Relaxed surfaces of GaGe2Si3Ni3 (Imm2)

Miller indices refer to the conventional cell with roughly a = 3.9 Å, b = 11.6 Å, c = 5.5 Å. A slab's termination, or an adsorbate's site, needn't be the most stable one. Unless it was free, the lattice is the bulk crystal's, which may come from another functional.

A (101) slab (3 Ga, 6 Ge, 9 Ni and 9 Si atoms), relaxed in RPBE with the first 15 atoms held:
27
Lattice="6.884 0 0 -3.442 5.9818 0 0 0 22.1016" pbc="T T F"
Si 4.551 0 5.894
Si 1.142 1.975 5.88
Si -2.3 4.007 5.88
Ni 3.443 2.009 6.549
Ni 0.001 3.973 6.549
Ni 6.836 0 6.566
Ga 2.27 0 7.361
Ge -1.155 2.007 7.362
Ge 2.287 3.975 7.362
Si 6.863 0 8.998
Si 3.435 1.952 8.988
Si -0.007 4.03 8.988
Ni 2.259 0 9.821
Ni -1.143 2.015 9.793
Ni 2.299 3.967 9.793
Ga 4.589 0 10.639
Ge 1.137 1.998 10.633
Ge 4.579 3.984 10.633
Si 2.305 0 12.293
Si 5.713 1.981 12.286
Si 2.271 4.001 12.286
Ni 1.147 2.018 13.012
Ni 4.589 3.964 13.012
Ni 4.557 0 13.054
Ga 0.001 0 13.804
Ge 3.429 2 13.886
Ge -0.013 3.982 13.886

A (101) slab with H added as an adsorbate (3 Ga, 6 Ge, 1 H, 9 Ni and 9 Si atoms), relaxed in RPBE with the first 15 atoms held:
28
Lattice="6.884 0 0 -3.442 5.9818 0 0 0 22.1016" pbc="T T F"
Ge 3.433 2 5.727
Ge -0.009 3.982 5.727
Ga 0.005 0 5.809
Ni 4.561 0 6.564
Ni 1.151 2.019 6.603
Ni 4.593 3.963 6.603
Si 2.308 0 7.315
Si 5.717 1.98 7.323
Si 2.275 4.002 7.323
Ga 4.585 0 8.989
Ge 1.141 2.002 8.988
Ge 4.583 3.98 8.988
Ni 2.259 0 9.78
Ni -1.143 2.015 9.808
Ni 2.299 3.967 9.808
Si 3.436 1.949 10.622
Si -0.006 4.028 10.617
Si 3.425 5.981 10.612
Ga 2.268 0.019 12.273
Ge -1.136 2.007 12.269
Ge 2.286 3.975 12.273
Ni 3.469 2.02 13.016
Ni -0.005 3.991 13.003
Ni 3.388 5.97 13.011
Si 4.55 0.005 13.714
Si -2.289 4.016 13.729
Si 1.152 1.965 13.761
H 1.127 2.013 15.269

A (101) slab with H added as an adsorbate (3 Ga, 6 Ge, 1 H, 9 Ni and 9 Si atoms), relaxed in RPBE with the first 15 atoms held:
28
Lattice="6.884 0 0 -3.442 5.9818 0 0 0 22.1016" pbc="T T F"
Ge 3.433 2 5.727
Ge -0.009 3.982 5.727
Ga 0.005 0 5.809
Ni 4.561 0 6.564
Ni 1.151 2.019 6.603
Ni 4.593 3.963 6.603
Si 2.308 0 7.315
Si 5.717 1.98 7.323
Si 2.275 4.002 7.323
Ga 4.585 0 8.989
Ge 1.141 2.002 8.988
Ge 4.583 3.98 8.988
Ni 2.259 0 9.78
Ni -1.143 2.015 9.808
Ni 2.299 3.967 9.808
Si 3.437 1.956 10.635
Si -0.009 4.027 10.623
Si 3.423 5.977 10.613
Ga 2.303 0.036 12.228
Ge 5.713 1.972 12.241
Ge 2.292 3.932 12.243
Ni -0.014 3.943 13.041
Ni 3.4 5.943 13.036
Ni 3.444 1.98 13.167
Si 1.095 1.927 13.734
Si -2.271 4.033 13.69
Si 1.111 5.903 13.717
H 3.94 2.839 14.577

A (101) slab with CO added as an adsorbate (1 C, 3 Ga, 6 Ge, 9 Ni, 1 O and 9 Si atoms), relaxed in RPBE with the first 15 atoms held:
29
Lattice="6.884 0 0 -3.442 5.9818 0 0 0 22.1016" pbc="T T F"
Ge 3.433 2 5.727
Ge -0.009 3.982 5.727
Ga 0.005 0 5.809
Ni 4.561 0 6.564
Ni 1.151 2.019 6.603
Ni 4.593 3.963 6.603
Si 2.308 0 7.315
Si 5.717 1.98 7.323
Si 2.275 4.002 7.323
Ga 4.585 0 8.989
Ge 1.141 2.002 8.988
Ge 4.583 3.98 8.988
Ni 2.259 0 9.78
Ni -1.143 2.015 9.808
Ni 2.299 3.967 9.808
Si 6.863 0 10.606
Si 3.435 1.955 10.626
Si -0.005 4.03 10.615
Ga 2.319 0.073 12.221
Ge 5.665 1.985 12.254
Ge 2.318 3.902 12.255
Ni -0.005 3.947 13.007
Ni 3.391 5.961 13.003
Ni 3.435 1.974 13.318
Si -2.232 4.115 13.737
Si 1.119 5.879 13.739
Si 1.065 1.927 13.753
C 3.897 2.752 15.011
O 3.827 2.591 16.18

A (101) slab with CO added as an adsorbate (1 C, 3 Ga, 6 Ge, 9 Ni, 1 O and 9 Si atoms), relaxed in RPBE with the first 15 atoms held:
29
Lattice="6.884 0 0 -3.442 5.9818 0 0 0 22.1016" pbc="T T F"
Ge 3.433 2 5.727
Ge -0.009 3.982 5.727
Ga 0.005 0 5.809
Ni 4.561 0 6.564
Ni 1.151 2.019 6.603
Ni 4.593 3.963 6.603
Si 2.308 0 7.315
Si 5.717 1.98 7.323
Si 2.275 4.002 7.323
Ga 4.585 0 8.989
Ge 1.141 2.002 8.988
Ge 4.583 3.98 8.988
Ni 2.259 0 9.78
Ni -1.143 2.015 9.808
Ni 2.299 3.967 9.808
Si 3.435 1.944 10.612
Si -0.01 4.033 10.625
Si 3.429 5.981 10.599
Ge -1.107 2.139 12.262
Ge 2.166 4.007 12.261
Ga -1.121 5.901 12.253
Ni 6.833 0.032 12.959
Ni 3.427 2.036 12.971
Ni -0.008 4.009 13.49
Si 4.613 0.157 13.723
Si 1.204 1.872 13.74
Si 4.429 4.038 13.749
C 0.004 4.003 15.282
O 0.009 4.006 16.441

A (101) slab with CO added as an adsorbate (1 C, 3 Ga, 6 Ge, 9 Ni, 1 O and 9 Si atoms), relaxed in RPBE with the first 15 atoms held:
29
Lattice="6.884 0 0 -3.442 5.9818 0 0 0 22.1016" pbc="T T F"
Si 4.551 0 5.894
Si 1.142 1.975 5.88
Si -2.3 4.007 5.88
Ni 3.443 2.009 6.549
Ni 0.001 3.973 6.549
Ni 6.836 0 6.566
Ga 2.27 0 7.361
Ge -1.155 2.007 7.362
Ge 2.287 3.975 7.362
Si 6.863 0 8.998
Si 3.435 1.952 8.988
Si -0.007 4.03 8.988
Ni 2.259 0 9.821
Ni -1.143 2.015 9.793
Ni 2.299 3.967 9.793
Ge 1.135 1.997 10.595
Ge 4.577 3.985 10.595
Ga 4.587 0 10.75
Si 2.382 0 12.301
Si 5.676 1.974 12.259
Si 2.234 4.008 12.259
Ni 1.13 2.019 12.935
Ni 4.572 3.964 12.935
Ni 4.563 0 13.336
Ga 0.11 0 13.666
Ge 3.306 2.159 13.948
Ge -0.136 3.823 13.949
C 4.736 0.001 15.132
O 4.804 0.001 16.295

A (101) slab (3 Ga, 6 Ge, 9 Ni and 9 Si atoms), relaxed in RPBE with the first 15 atoms held:
27
Lattice="6.884 0 0 -3.442 5.9818 0 0 0 22.1016" pbc="T T F"
Ge 3.433 2 5.727
Ge -0.009 3.982 5.727
Ga 0.005 0 5.809
Ni 4.561 0 6.564
Ni 1.151 2.019 6.603
Ni 4.593 3.963 6.603
Si 2.308 0 7.315
Si 5.717 1.98 7.323
Si 2.275 4.002 7.323
Ga 4.585 0 8.989
Ge 1.141 2.002 8.988
Ge 4.583 3.98 8.988
Ni 2.259 0 9.78
Ni -1.143 2.015 9.808
Ni 2.299 3.967 9.808
Si 6.873 0 10.63
Si 3.432 1.949 10.638
Si -0.01 4.033 10.64
Ge -1.15 2.009 12.249
Ge 2.29 3.981 12.249
Ga 2.272 0.003 12.253
Ni 6.84 0.004 13.052
Ni 3.446 2.014 13.055
Ni 0.004 3.975 13.057
Si 4.554 0.002 13.711
Si 1.145 1.979 13.725
Si -2.296 4.01 13.726
